Relaxed surfaces of Ti8O15 (C2/m)

Miller indices refer to the conventional cell with roughly a = 10.2 Å, b = 3.8 Å, c = 13.6 Å, beta = 104.6°. A slab's termination, or an adsorbate's site, needn't be the most stable one. Unless it was free, the lattice is the bulk crystal's, which may come from another functional.

A (001) slab with F added as an adsorbate (1 F, 45 O and 24 Ti atoms), relaxed in r2SCAN with the first 36 atoms held:
70
Lattice="-5.6499 5.0429 0 -5.6499 -5.0429 0 0 0 27.0853" pbc="T T F"
O -7.533 -0.827 6.156
O -3.767 -0.827 6.156
O -5.65 4.215 6.156
O -5.65 -2.914 6.788
O -7.533 2.129 6.788
O -3.767 2.129 6.788
Ti -7.533 -2.419 7.037
Ti -3.767 -2.419 7.037
Ti -5.65 2.624 7.037
Ti -5.65 -4.719 7.578
Ti -7.533 0.324 7.578
Ti -3.767 0.324 7.578
O -9.417 0.689 7.602
O -5.65 0.689 7.602
O -1.883 0.689 7.602
O -7.533 -1.495 8.552
O -3.767 -1.495 8.552
O -5.65 3.548 8.552
O -5.65 -4.242 9.626
O -7.533 0.801 9.626
O -3.767 0.801 9.626
O -9.417 -1.372 10.547
O -5.65 -1.372 10.547
O -1.883 -1.372 10.547
Ti -7.533 -0.918 10.481
Ti -3.767 -0.918 10.481
Ti -5.65 4.125 10.481
Ti -5.65 -3.292 11.258
Ti -7.533 1.751 11.258
Ti -3.767 1.751 11.258
O -7.533 -2.88 11.431
O -3.767 -2.88 11.431
O -5.65 2.162 11.431
O -7.533 0 12.293
O -3.767 0 12.293
O 0 0 12.293
O -5.65 -2.254 13.173
O -7.53 2.886 13.151
O -3.77 2.886 13.151
Ti -7.548 -1.751 13.31
Ti -3.752 -1.751 13.31
Ti -5.65 3.288 13.347
O -5.65 1.412 14.025
Ti -7.545 0.916 14.139
Ti -3.755 0.916 14.139
O -9.403 1.403 14.098
O -1.897 1.403 14.098
Ti -5.65 -3.955 14.449
O -7.514 -0.81 14.942
O -3.786 -0.81 14.942
O -5.65 4.306 14.89
O -7.483 1.458 16.04
O -3.816 1.458 16.04
O -5.65 -3.54 16.168
O -5.65 -0.787 17.034
O -9.431 -0.718 16.957
O -1.868 -0.718 16.957
Ti -7.528 -0.386 17.025
Ti -3.772 -0.386 17.025
Ti -5.65 4.75 17.112
Ti -7.511 2.384 17.569
Ti -3.789 2.384 17.569
O -7.585 -2.172 17.823
O -3.715 -2.172 17.823
O -5.65 2.904 17.852
Ti -5.65 -2.503 18.124
O -7.529 0.775 18.423
O -3.771 0.775 18.423
O -5.65 -4.296 18.555
F -5.65 -1.813 19.736

A (001) slab (45 O and 24 Ti atoms), relaxed in r2SCAN with the first 36 atoms held:
69
Lattice="-5.6499 5.0429 0 -5.6499 -5.0429 0 0 0 27.0853" pbc="T T F"
O -7.533 -0.827 6.156
O -3.767 -0.827 6.156
O -5.65 4.215 6.156
O -5.65 -2.914 6.788
O -7.533 2.129 6.788
O -3.767 2.129 6.788
Ti -7.533 -2.419 7.037
Ti -3.767 -2.419 7.037
Ti -5.65 2.624 7.037
Ti -5.65 -4.719 7.578
Ti -7.533 0.324 7.578
Ti -3.767 0.324 7.578
O -9.417 0.689 7.602
O -5.65 0.689 7.602
O -1.883 0.689 7.602
O -7.533 -1.495 8.552
O -3.767 -1.495 8.552
O -5.65 3.548 8.552
O -5.65 -4.242 9.626
O -7.533 0.801 9.626
O -3.767 0.801 9.626
O -9.417 -1.372 10.547
O -5.65 -1.372 10.547
O -1.883 -1.372 10.547
Ti -7.533 -0.918 10.481
Ti -3.767 -0.918 10.481
Ti -5.65 4.125 10.481
Ti -5.65 -3.292 11.258
Ti -7.533 1.751 11.258
Ti -3.767 1.751 11.258
O -7.533 -2.88 11.431
O -3.767 -2.88 11.431
O -5.65 2.162 11.431
O -7.533 0 12.293
O -3.767 0 12.293
O 0 0 12.293
O -5.65 -2.164 13.152
O -7.533 2.88 13.153
O -3.767 2.88 13.153
Ti -7.533 -1.753 13.325
Ti -3.767 -1.753 13.325
Ti -5.65 3.291 13.323
O -9.417 1.372 14.037
O -5.65 1.371 14.036
O -1.883 1.372 14.037
Ti -5.65 -4.128 14.106
Ti -7.533 0.916 14.104
Ti -3.767 0.916 14.104
O -7.534 -0.804 14.958
O -3.765 -0.804 14.958
O -5.65 4.239 14.959
O -5.65 -3.555 16.033
O -7.534 1.489 16.032
O -3.766 1.489 16.032
O -9.416 -0.698 16.982
O -5.65 -0.698 16.982
O -1.883 -0.698 16.982
Ti -7.533 -0.333 17.005
Ti -3.767 -0.333 17.005
Ti -5.65 4.71 17.005
Ti -5.65 -2.633 17.55
Ti -7.534 2.41 17.549
Ti -3.766 2.41 17.549
O -7.533 -2.138 17.797
O -3.767 -2.138 17.797
O -5.65 2.905 17.797
O -5.65 -4.225 18.428
O -7.533 0.818 18.427
O -3.767 0.818 18.427
